Relaxed surfaces of MnAlGe (P4/nmm)

Miller indices refer to the conventional cell with roughly a = 3.9 Å, c = 5.9 Å. A slab's termination, or an adsorbate's site, needn't be the most stable one. Unless it was free, the lattice is the bulk crystal's, which may come from another functional.

A (001) slab with C added as an adsorbate (16 Al, 1 C, 16 Ge and 16 Mn atoms, net moment 51.2 μB), relaxed in r2SCAN with the first 24 atoms held:
49
Lattice="7.7173 0 0 0 7.7173 0 0 0 23.8466" pbc="T T F"
Ge 0 1.929 5.719
Ge 3.859 1.929 5.719
Ge 0 5.788 5.719
Ge 3.859 5.788 5.719
Al 1.929 0 5.753
Al 5.788 0 5.753
Al 1.929 3.859 5.753
Al 5.788 3.859 5.753
Mn 0 0 7.616
Mn 3.859 0 7.616
Mn 1.929 1.929 7.616
Mn 5.788 1.929 7.616
Mn 0 3.859 7.616
Mn 3.859 3.859 7.616
Mn 1.929 5.788 7.616
Mn 5.788 5.788 7.616
Ge 1.929 0 9.348
Ge 5.788 0 9.348
Ge 1.929 3.859 9.348
Ge 5.788 3.859 9.348
Al 0 1.929 9.481
Al 3.859 1.929 9.481
Al 0 5.788 9.481
Al 3.859 5.788 9.481
Al 1.887 0 11.871
Al 5.831 0 11.871
Al 1.918 3.859 11.868
Al 5.8 3.859 11.868
Ge 0 1.922 12.019
Ge 3.859 1.943 11.966
Ge 0 5.795 12.019
Ge 3.859 5.775 11.966
Mn 3.859 0 13.596
Mn 1.954 1.952 13.731
Mn 5.763 1.952 13.731
Mn 0 3.859 13.746
Mn 3.859 3.859 13.686
Mn 1.954 5.765 13.731
Mn 5.763 5.765 13.731
Mn 0 0 13.817
Ge 2.106 0 15.596
Ge 5.611 0 15.596
Al 3.859 2.027 15.637
Al 3.859 5.69 15.637
Al 0 1.972 15.653
Ge 1.918 3.859 15.715
Ge 5.8 3.859 15.715
Al 0 5.745 15.653
C 0 0 15.978

A (001) slab with O added as an adsorbate (16 Al, 16 Ge, 16 Mn and 1 O atoms, net moment 51 μB), relaxed in r2SCAN with the first 24 atoms held:
49
Lattice="7.7173 0 0 0 7.7173 0 0 0 23.8466" pbc="T T F"
Ge 0 1.929 5.719
Ge 3.859 1.929 5.719
Ge 0 5.788 5.719
Ge 3.859 5.788 5.719
Al 1.929 0 5.753
Al 5.788 0 5.753
Al 1.929 3.859 5.753
Al 5.788 3.859 5.753
Mn 0 0 7.616
Mn 3.859 0 7.616
Mn 1.929 1.929 7.616
Mn 5.788 1.929 7.616
Mn 0 3.859 7.616
Mn 3.859 3.859 7.616
Mn 1.929 5.788 7.616
Mn 5.788 5.788 7.616
Ge 1.929 0 9.348
Ge 5.788 0 9.348
Ge 1.929 3.859 9.348
Ge 5.788 3.859 9.348
Al 0 1.929 9.481
Al 3.859 1.929 9.481
Al 0 5.788 9.481
Al 3.859 5.788 9.481
Al 1.923 0.006 11.871
Al 5.781 0.014 11.865
Al 1.916 3.866 11.865
Al 5.79 3.856 11.871
Ge 3.857 1.941 11.997
Ge 7.715 1.932 11.995
Ge 3.837 5.809 11.993
Ge 7.705 5.79 11.997
Mn 3.84 0.036 13.736
Mn 7.705 0.015 13.728
Mn 1.915 1.941 13.728
Mn 5.811 1.931 13.744
Mn 7.715 3.836 13.744
Mn 3.866 3.881 13.691
Mn 1.893 5.807 13.736
Mn 5.766 5.781 13.691
Ge 1.884 0.045 15.547
Al 3.895 1.995 15.548
Al 7.651 5.751 15.548
Ge 1.971 3.906 15.561
Al 3.852 5.795 15.609
Ge 5.741 7.676 15.561
Al 7.688 1.958 15.693
Ge 5.78 3.867 15.687
O 0.927 1.003 16.805

A (001) slab (16 Al, 16 Ge and 16 Mn atoms, net moment 51.5 μB), relaxed in r2SCAN with the first 24 atoms held:
48
Lattice="7.7173 0 0 0 7.7173 0 0 0 23.8466" pbc="T T F"
Ge 0 1.929 5.719
Ge 3.859 1.929 5.719
Ge 0 5.788 5.719
Ge 3.859 5.788 5.719
Al 1.929 0 5.753
Al 5.788 0 5.753
Al 1.929 3.859 5.753
Al 5.788 3.859 5.753
Mn 0 0 7.616
Mn 3.859 0 7.616
Mn 1.929 1.929 7.616
Mn 5.788 1.929 7.616
Mn 0 3.859 7.616
Mn 3.859 3.859 7.616
Mn 1.929 5.788 7.616
Mn 5.788 5.788 7.616
Ge 1.929 0 9.348
Ge 5.788 0 9.348
Ge 1.929 3.859 9.348
Ge 5.788 3.859 9.348
Al 0 1.929 9.481
Al 3.859 1.929 9.481
Al 0 5.788 9.481
Al 3.859 5.788 9.481
Al 1.906 0.023 11.866
Al 5.765 0.023 11.867
Al 1.906 3.882 11.867
Al 5.765 3.882 11.866
Ge 3.835 1.953 11.996
Ge 7.693 1.953 11.997
Ge 3.835 5.812 11.995
Ge 7.694 5.812 11.996
Mn 3.831 0.027 13.73
Mn 7.689 0.027 13.73
Mn 1.903 1.958 13.73
Mn 5.761 1.957 13.723
Mn 3.833 3.886 13.723
Mn 7.689 3.886 13.723
Mn 1.903 5.815 13.73
Mn 5.761 5.813 13.723
Ge 1.902 0.027 15.632
Ge 5.761 0.029 15.627
Al 3.833 1.959 15.584
Al 7.689 1.958 15.58
Ge 1.901 3.885 15.627
Ge 5.762 3.885 15.631
Al 3.835 5.811 15.584
Al 7.687 5.813 15.584
